Relaxed structures: amorphous Si46Al36Mg18 oxide

A learned potential made each cell by melting and quenching, and DFT then relaxed it at 0 K.

A cell of the glass, with its volume free (Al14Mg7O64Si18), relaxed in r2SCAN+rVV10:
103
Lattice="10.7986 0 0 0 10.7986 0 0 0 10.7986" pbc="T T T"
O 3.183 1.855 0.137
O 1.926 4.489 0.146
O 8.137 1.683 0.15
O 2.077 7.101 0.157
O 10.379 0.313 0.271
O 6.702 7.851 0.328
O 8.142 5.502 0.613
Si 9.644 1.69 0.707
Mg 6.054 5.968 0.679
Si 6.669 1.71 0.841
Si 0.745 3.72 0.915
Mg 5.52 9.22 1.061
O 2.101 9.743 1.329
O 6.481 0.134 1.555
Al 3.22 2.513 1.734
O 3.99 4.094 1.7
O 0.005 4.865 1.762
Mg 1.108 6.576 1.868
O 1.457 2.74 2.035
O 6.5 2.738 2.023
Al 9.216 5.49 2.143
O 9.705 1.907 2.287
O 5.375 6.176 2.537
O 9.968 7.001 2.725
Si 4.034 5.205 2.84
O 2.778 6.216 2.922
Si 1.808 9.838 2.879
O 5.994 8.911 2.975
O 3.797 1.713 3.144
Al 0.347 1.871 3.241
Si 6.689 10.413 3.155
O 1.093 8.394 3.336
O 1.002 0.289 3.405
O 8.588 4.761 3.555
Mg 5.644 2.736 3.709
O 3.21 9.649 3.736
O 8.163 10.261 3.692
Al 5.893 7.348 3.8
O 5.771 0.513 4.132
Si 10.677 7.509 4.104
Al 3.972 0.37 4.23
O 4.313 4.316 4.187
Mg 2.698 7.579 4.399
O 7.268 6.738 4.617
O 0.356 2.798 4.672
Si 7.81 5.241 4.861
O 0.762 6.476 4.945
O 4.643 7.319 5.004
O 9.762 8.36 5.097
O 6.746 4.065 5.227
Al 8.828 9.861 5.234
Al 3.905 4.077 5.848
O 9.696 0.373 5.902
O 3.602 0.741 5.87
Si 0.857 3.052 6.145
O 2.232 3.913 6.18
O 8.688 5.52 6.315
O 4.986 2.801 6.524
O 2.672 7.473 6.452
O 7.837 9.085 6.513
O 1.158 9.99 6.504
Si 4.337 7.242 6.649
O 4.271 5.491 6.759
Mg 1.359 5.802 6.779
Mg 9.091 7.509 6.846
Al 6.662 3.469 6.93
O 10.768 4.214 6.942
Si 0.096 0.313 6.955
O 6.097 0.604 7.041
Si 4.607 1.224 6.999
O 4.804 8.945 6.975
O 0.84 1.754 7.091
O 8.338 2.971 7.091
Al 6.404 9.722 7.207
Al 1.645 8.613 7.337
Si 9.193 4.277 7.359
O 0.227 7.503 7.732
O 6.433 4.593 8.215
O 4.833 7.037 8.28
O 10.315 10.702 8.437
O 3.982 1.138 8.49
Al 4.85 5.18 8.558
O 1.985 5.941 8.809
O 2.647 8.809 8.769
O 9.18 4.746 8.894
Al 4.497 8.7 8.87
O 6.375 9.204 8.936
O 3.991 3.664 9.045
O 8.105 7.055 9.072
Al 0.73 7.187 9.449
Si 4.182 2.211 9.732
Si 7.483 8.391 9.831
Si 10.198 10.042 9.895
Si 8.9 5.882 9.98
O 0.563 8.915 10.089
O 8.735 9.36 10.074
Si 2.741 5.692 10.245
O 4.362 5.78 10.337
O 5.678 1.892 10.367
O 10.307 6.474 10.445
Al 2.406 8.971 10.613
O 4.187 9.072 10.571
O 10.514 2.9 10.791

A cell of the glass, with its volume free (Al14Mg7O64Si18), relaxed in r2SCAN+rVV10:
103
Lattice="10.901 0 0 0 10.901 0 0 0 10.901" pbc="T T T"
O 6.165 0.886 0.029
O 10.159 10.259 0.041
Si 10.408 0.945 0.085
O 2.042 5.793 0.168
O 3.571 1.291 0.34
O 8.831 4.277 0.313
Al 2.157 2.252 0.405
Mg 9.439 6.173 1.108
O 6.648 3.058 1.268
Mg 8.613 9.851 1.276
O 1.805 7.931 1.42
O 7.69 7.935 1.373
Si 6.44 1.395 1.57
O 10.473 1.535 1.551
O 1.489 3.32 1.587
Si 7.956 3.946 1.639
Al 1.78 5.005 1.986
O 10.765 4.973 2.044
O 7.725 0.579 2.075
O 7.621 5.49 2.101
Al 10.656 3.107 2.24
O 5.38 6.964 2.161
O 3.443 5.236 2.359
O 3.157 9.901 2.384
O 5.197 1.23 2.525
Si 6.952 6.97 2.469
O 8.829 3.228 2.79
O 10.101 7.2 2.759
Si 2.326 8.637 2.826
Al 3.731 0.473 3.072
O 2.299 1.45 3.135
Si 4.254 6.346 3.187
O 9.355 9.674 3.195
O 3.258 7.565 3.609
Al 10.508 5.73 3.664
Si 10.282 8.498 3.741
O 0.97 8.851 3.74
Mg 8.402 0.276 3.878
O 0.129 2.885 3.964
O 1.324 5.473 3.974
O 7.339 7.344 3.955
Si 1.528 2.101 4.353
O 5.057 5.765 4.452
O 4.096 0.136 4.739
O 9.223 5.205 4.701
Mg 9.172 3.256 4.825
O 2.443 3.278 5.026
O 6.898 0.223 5.124
Al 8.129 6.51 5.244
O 9.766 7.688 5.177
O 1.025 0.989 5.421
Si 1.919 4.778 5.354
O 9.231 1.34 5.543
Si 5.34 0.006 5.663
O 10.12 10.008 5.98
O 3.02 5.587 6.13
Al 4.744 5.577 6.137
Si 10.583 0.613 6.206
O 7.625 2.943 6.276
O 0.574 4.692 6.308
O 7.079 5.499 6.275
O 5.37 9.403 6.302
Al 7.47 1.187 6.536
O 7.641 7.988 6.584
Al 9.31 8.66 6.597
O 5.44 1.266 6.755
O 5.208 3.987 6.989
Si 6.89 4.132 7.085
Si 6.089 8.238 7.113
O 5.123 6.91 7.327
Al 4.34 2.42 7.623
O 2.635 2.175 7.731
O 10.8 0.926 7.781
Si 0.44 4.96 7.889
O 7.629 0.134 7.972
O 10.29 6.175 8.18
O 9.768 8.718 8.291
Al 1.102 2.059 8.544
O 1.83 5.459 8.519
O 10.857 3.562 8.578
O 7.384 4.067 8.622
O 6.035 8.616 8.702
O 4.799 0.005 9.117
Mg 9.243 10.58 9.113
Si 10.293 7.474 9.192
Al 6.464 10.337 9.206
O 5.003 2.61 9.31
Al 4.88 7.062 9.281
Mg 9.034 3.369 9.5
O 4.234 5.343 9.502
Si 2.699 4.938 9.767
Mg 5.936 4.416 9.937
O 0.812 7.776 9.874
O 9.249 1.534 10.01
O 2.434 3.424 10.044
O 6.361 6.522 10.132
O 3.48 7.821 10.065
Si 4.738 1.221 10.159
O 0.956 1.4 10.257
O 9.177 7.157 10.321
O 7.666 9.579 10.286
Al 7.491 7.815 10.485
Si 2.11 7.485 10.812

A cell of the glass, with its volume free (Al14Mg7O62Si17), relaxed in r2SCAN+rVV10:
100
Lattice="10.5452 0 0 0 10.5452 0 0 0 10.5452" pbc="T T T"
Si 9.778 8.382 0.189
Al 5.033 2.335 0.309
O 4.766 4.486 0.395
Si 3.181 5.063 0.455
O 2.98 6.661 0.519
Mg 2.015 0.538 0.8
O 0.659 1.972 0.854
O 8.353 8.43 0.943
Mg 4.773 9.324 1.007
O 0.402 7.722 1.129
O 3.567 1.754 1.248
O 7.235 4.746 1.164
O 2.697 9.161 1.257
Si 2.065 7.683 1.418
O 2.535 4.309 1.701
O 5.984 2.263 1.881
O 8.984 2.852 1.955
Si 10.304 1.944 2.208
Al 7.368 3.333 2.205
O 6.101 7.701 2.273
Si 7.742 8.041 2.411
O 9.895 0.405 2.486
Al 4.522 1.552 2.679
O 8.573 6.711 2.831
O 1.924 6.944 2.834
O 4.558 10.308 2.828
Mg 10.519 6.536 3.018
Al 3.322 4.184 3.247
O 4.5 5.535 3.166
O 0.588 2.493 3.505
Si 5.422 6.8 3.532
O 7.951 9.22 3.468
O 7.045 3.997 3.836
O 3.912 2.589 3.937
Al 9.075 10.459 3.913
O 9.792 4.956 4.073
Al 8.116 5.542 4.14
Si 3.948 9.513 4.114
O 4.371 7.926 4.192
O 2.345 9.368 4.377
O 6.652 6.501 4.51
Al 0.477 3.831 4.577
O 2.197 4.515 4.623
Mg 2.232 7.309 4.658
O 8.172 1.213 4.789
O 0.243 7.228 4.831
O 10.28 10.437 5.181
O 4.528 10.361 5.34
Si 6.404 3.937 5.376
O 6.006 2.327 5.75
O 5.035 4.67 5.703
Al 1.296 9.926 5.691
Mg 3.843 1.675 5.91
Si 7.144 1.159 6.021
Al 3.337 4.783 6.002
O 7.767 4.602 6.068
O 10.397 3.368 6.17
Mg 9.84 1.489 6.253
Si 10.293 7.555 6.306
O 2.713 6.373 6.353
O 8.765 7.983 6.432
O 6.786 10.145 6.368
O 2.053 0.765 6.507
O 0.869 8.61 6.81
Al 5.03 9.519 6.868
Al 9.306 4.477 7.003
O 3.157 3.409 7.068
O 3.513 8.699 7.248
O 7.95 1.754 7.296
O 10.282 6.073 7.303
Al 7.686 8.917 7.352
O 6.121 8.139 7.647
O 4.749 0.521 7.692
Si 2.973 7.261 7.718
O 10.343 0.52 8.009
Al 1.492 0.82 8.157
O 4.243 6.477 8.378
Si 2.785 3.286 8.637
O 8.952 3.887 8.586
O 1.705 7.092 8.711
O 1.393 2.49 8.755
O 8.178 9.748 8.762
Al 7.866 2.584 8.855
Si 0.273 6.35 8.953
Si 5.545 7.252 8.961
Si 4.167 0.669 9.154
Si 9.344 0.161 9.262
O 3.999 2.354 9.265
O 2.627 0.158 9.359
O 6.516 5.982 9.396
O 9.722 7.481 9.39
O 2.745 4.599 9.503
O 6.447 3.194 9.746
O 8.829 1.56 9.882
O 0.285 5.133 9.931
Mg 10.426 3.239 10.038
O 5.249 8.273 10.097
O 10.284 9.884 10.331
O 5.218 0.497 10.354
Si 6.327 4.752 10.417

A cell of the glass, with its volume free (Al14Mg7O64Si18), relaxed in r2SCAN+rVV10:
103
Lattice="10.8885 0 0 0 10.8885 0 0 0 10.8885" pbc="T T T"
O 7.283 0.881 0.056
Al 8.919 7.702 0.234
O 4.583 1.022 0.338
O 7.452 8.723 0.298
O 9.649 0.19 0.453
O 9.083 2.945 0.513
O 1.312 4.753 0.553
Si 5.916 8.278 0.769
O 1.046 9.68 0.822
O 3.617 5.772 1.507
O 5.546 9.683 1.565
O 2.327 1.017 1.677
Si 3.872 1.621 1.667
Mg 7.684 10.307 1.652
Si 2.036 5.467 1.832
O 6.181 7.07 1.806
O 4.174 3.128 1.872
O 9.151 7.175 1.922
Si 1.761 10.415 2.053
O 1.124 6.71 2.247
Mg 9.186 3.012 2.411
O 8.119 1.163 2.475
O 3.031 9.525 2.53
O 10.211 4.625 2.835
O 4.557 0.753 2.946
Al 10.42 6.383 2.883
Al 7.583 7.184 2.867
Si 4.549 9.983 2.855
O 2.082 4.348 3.041
Mg 4.26 4.501 3.18
O 0.576 10.497 3.171
O 0.006 2.149 3.429
O 7.704 8.915 3.357
O 7.406 5.575 3.571
Al 0.563 3.784 3.721
Si 7.984 1.305 4.061
O 5.187 9.356 4.147
Si 10.834 0.711 4.16
O 8.129 2.967 4.2
O 5.65 3.652 4.379
Si 7.118 4.305 4.513
O 10.271 6.794 4.544
O 6.733 0.55 4.713
O 9.297 0.528 4.66
Al 6.807 9.593 4.73
Mg 4.839 1.513 4.888
O 3.464 5.372 4.968
O 3.328 8.068 5.156
O 3.068 2.383 5.374
O 0.833 3.941 5.422
O 3.312 10.837 5.414
O 0.695 0.424 5.588
Al 2.582 3.988 5.634
Si 3.053 6.664 5.871
O 7.669 4.834 5.968
Si 10.74 6.78 6.072
Si 3.178 9.384 6.09
O 1.484 6.668 6.199
Al 2.248 1.127 6.334
O 7.044 8.893 6.275
O 10.221 8.237 6.659
Al 0.145 9.812 6.662
O 5.239 1.306 6.901
O 1.78 9.37 6.895
O 9.714 3.125 7.024
O 10.245 5.579 7.018
O 7.333 2.597 7.142
Si 8.285 3.911 7.129
Al 0.423 4.118 7.245
O 4.053 6.56 7.208
O 4.388 9.301 7.194
O 2.34 4.342 7.349
Mg 5.709 7.869 7.306
O 9.687 10.639 7.409
O 5.059 3.959 7.476
Mg 8.507 8.791 7.502
O 0.884 1.953 7.595
Al 10.006 1.451 7.734
Si 5.823 2.581 7.713
Al 4.601 10.879 7.883
O 3.006 0.722 8.002
Al 3.824 4.997 8.04
O 7.261 7.251 8.374
O 8.084 4.616 8.599
Al 1.765 1.338 9.049
O 0.445 4.33 9.119
O 9.198 1.797 9.218
O 5.624 10.607 9.244
O 5.826 2.329 9.318
Si 7.336 5.94 9.31
O 0.661 0.085 9.521
O 3.21 5.175 9.717
O 5.911 5.493 9.94
O 2.277 2.664 10.023
Si 1.821 4.196 10.02
Mg 9.565 4.332 10.059
Si 5.82 0.98 10.213
O 10.018 8.73 10.222
O 8.571 6.132 10.4
O 4.776 7.78 10.646
Si 10.802 10.09 10.634
Si 8.813 1.49 10.729
Al 4.47 6.046 10.845

A cell of the glass, with its volume free (Al14Mg7O64Si18), relaxed in r2SCAN+rVV10:
103
Lattice="10.8133 0 0 0 10.8133 0 0 0 10.8133" pbc="T T T"
O 8.67 7.854 0.045
O 8.068 3.51 0.333
O 0.806 1.088 0.408
Si 2.106 2.058 0.366
O 1.778 8.892 0.841
O 1.886 3.568 0.904
Al 6.262 9.001 0.851
O 3.354 1.274 1.036
O 10.07 10.003 1.2
O 5.176 10.298 1.195
Si 10.063 0.98 1.332
Si 9.102 8.738 1.319
Al 5.21 3.593 1.632
Si 8.952 3.753 1.648
O 6.097 5.086 1.727
O 9.486 5.267 1.707
Mg 3.203 7.722 1.746
O 10.211 2.741 1.798
O 5.395 7.677 1.883
O 7.673 9.139 1.99
O 5.97 2.075 2.083
O 8.52 0.892 2.296
Si 2.385 4.363 2.259
O 2.27 6 2.345
O 9.953 7.746 2.318
Mg 1.017 9.792 2.375
O 3.825 3.828 2.64
Si 6.132 6.408 2.575
Mg 4.097 0.242 2.655
O 0.249 0.776 2.753
Si 9.252 6.388 2.848
Si 7.348 1.885 2.876
O 8.035 3.397 2.96
O 7.678 6.634 3.064
O 2.963 9.397 3.137
Al 0.372 2.389 3.518
O 1.312 3.93 3.458
Mg 7.989 10.167 3.689
Mg 1.295 5.886 4.112
O 5.375 6.194 4.051
O 6.942 0.968 4.203
O 10.043 5.831 4.184
O 4.074 1.111 4.429
O 0.697 8.985 4.416
Al 2.47 8.878 4.721
O 9.876 2.822 4.79
O 5.991 3.415 4.785
O 8.749 8.675 4.774
O 1.24 1.517 4.946
O 2.801 7.072 4.952
Al 5.577 1.796 5.064
Al 9.319 4.493 5.228
Si 4.429 6.862 5.293
Al 6.158 4.961 5.382
Si 10.174 9.239 5.351
O 4.911 8.386 5.51
Al 2.777 0.963 5.603
O 9.874 10.79 5.628
O 7.843 5.414 5.696
Al 10.542 1.535 5.877
O 2.916 9.98 6.09
O 4.903 5.743 6.338
Mg 8.537 7.27 6.299
O 10.29 4.679 6.648
O 5.507 1.456 6.734
O 10.35 8.299 6.665
Al 4.31 9.197 6.972
O 2.689 1.824 7.067
O 10.639 2.07 7.548
O 5.738 9.956 7.758
Si 10.676 3.714 7.86
O 4.194 7.835 8.037
Si 6.079 0.825 8.058
O 7.677 0.861 8.21
Si 2.661 2.895 8.22
O 1.428 3.989 8.208
O 7.835 7.827 8.219
O 4.073 3.63 8.272
Al 10.719 8.618 8.366
O 6.701 3.658 8.894
O 10.201 7.036 8.931
O 1.519 8.797 8.861
Al 6.646 8.944 8.889
O 9.95 10.122 8.875
O 9.541 3.795 9.017
Mg 0.235 0.937 9.308
O 5.299 1.163 9.412
Si 5.164 4.063 9.374
O 5.074 5.677 9.402
Si 4.526 7.152 9.446
O 2.259 2.01 9.549
Si 8.715 7.055 9.452
Al 8.521 0.144 9.551
Si 8.077 4.097 9.643
O 7.963 5.694 9.73
O 3.463 10.033 9.857
O 5.754 8.045 10.108
Si 2.408 8.865 10.18
O 7.275 9.912 10.211
O 3.268 7.408 10.445
O 9.339 1.216 10.62
Al 4.436 0.387 10.69
O 4.754 3.479 10.786

A cell of the glass, with its volume free (Al14Mg7O64Si18), relaxed in r2SCAN+rVV10:
103
Lattice="10.6188 0 0 0 10.6188 0 0 0 10.6188" pbc="T T T"
Al 7.877 3.252 0.041
Mg 1.011 10.125 0.209
Al 6.53 8.804 0.306
O 4.83 9.599 0.306
O 9.017 2.064 0.512
O 4.561 5.061 0.654
O 4.076 2.352 0.788
O 3.382 7.365 0.773
Si 2.448 2.318 0.862
Si 1.797 6.963 0.986
O 7.306 4.421 1.311
O 1.127 8.424 1.289
O 2.132 0.809 1.503
O 10.199 10.51 1.517
O 9.783 4.706 1.56
O 1.99 3.536 1.742
Mg 5.403 3.762 1.709
O 7.438 9.115 1.696
Si 9.553 1.352 1.852
Mg 4.387 8.522 2.129
O 1.586 6.005 2.245
Al 0.491 3.964 2.53
Si 8.389 4.774 2.463
Al 0.115 9.187 2.57
O 10.548 2.302 2.674
O 6.014 7.397 2.714
O 8.286 1.032 2.828
O 5.889 2.242 2.86
O 3.921 10.161 3.018
Si 2.466 0.249 3.063
Al 7.773 8.152 3.085
O 8.41 6.163 3.276
O 9.629 8.158 3.345
Si 7.353 2.145 3.491
O 8.124 3.579 3.596
O 1.282 9.955 3.603
O 3.761 6.897 3.71
O 5.174 4.783 3.757
Si 5.318 6.455 3.791
Al 2.208 5.979 3.877
Mg 4.768 1.11 4.022
O 0.368 4.917 4.109
O 2.762 1.432 4.16
Al 10.07 6.61 4.197
O 7.52 9.235 4.535
O 1.22 7.251 4.616
O 7.035 1.349 4.943
O 2.808 4.525 4.883
O 6.376 6.625 5.037
Si 4.388 4.206 5.125
Si 7.807 10.492 5.44
O 4.948 2.778 5.471
O 9.32 0.418 5.658
O 0.706 2.162 5.679
Al 2.216 1.198 5.848
O 9.478 6.661 5.833
O 4.659 0.405 5.891
Mg 1.048 4.12 5.906
Al 1.916 7.986 6.031
O 3.747 8.09 6.117
O 4.805 5.225 6.406
Al 5.938 1.521 6.484
Si 6.362 5.941 6.488
O 2.194 10.08 6.534
Si 10.087 1.549 6.556
Al 3.968 9.703 6.684
O 6.984 10.49 6.847
O 9.23 2.893 6.93
O 7.517 4.927 6.875
O 2.257 6.501 7.045
O 0.492 8.42 7.072
Si 9.922 7.241 7.229
O 2.789 1.951 7.286
Al 4.052 6.76 7.349
O 5.9 7.067 7.532
O 6.721 2.561 7.646
Si 7.961 3.579 7.708
O 0.145 0.808 7.796
O 8.701 8.06 7.944
Mg 6.719 8.85 7.919
O 1.643 4.15 8.029
Al 0.942 9.905 8.064
O 10.499 6.113 8.237
O 4.67 9.281 8.25
Si 2.554 2.904 8.532
Al 1.695 5.855 8.6
O 4.044 3.419 8.989
O 3.64 6.315 9.038
O 4.57 0.942 9.234
O 8.446 4.08 9.204
O 10.414 9.431 9.428
O 2.404 9.925 9.384
Si 9.004 8.601 9.542
O 7.565 9.405 9.622
Si 4.065 10.051 9.565
O 1.905 2.252 9.928
Si 4.844 2.369 9.937
Mg 9.801 5.657 10.156
O 1.238 6.16 10.309
O 6.307 2.652 10.391
O 5.822 7.284 10.366
Si 4.483 6.411 10.491
O 9.066 7.366 10.523
